Relaxed crystal structures

RbYTe2 (R-3m), relaxed in PBE:
{"group": "R-3m", "cell": {"a": 4.528, "c": 25.652}, "sites": [["Rb", "3a", 0, 0, 0], ["Y", "3b", 0, 0, 0.5], ["Te", "6c", 0, 0, 0.233]]}

Cs2Zn3Te4 (Ibam), relaxed in PBE:
{"group": "Ibam", "cell": {"a": 6.535, "b": 12.892, "c": 15.512}, "sites": [["Cs", "8j", 0.2308, 0.1229, 0], ["Zn", "4b", 0.5, 0, 0.25], ["Zn", "8g", 0, 0.2302, 0.25], ["Te", "16k", 0.2236, 0.3683, 0.152]]}
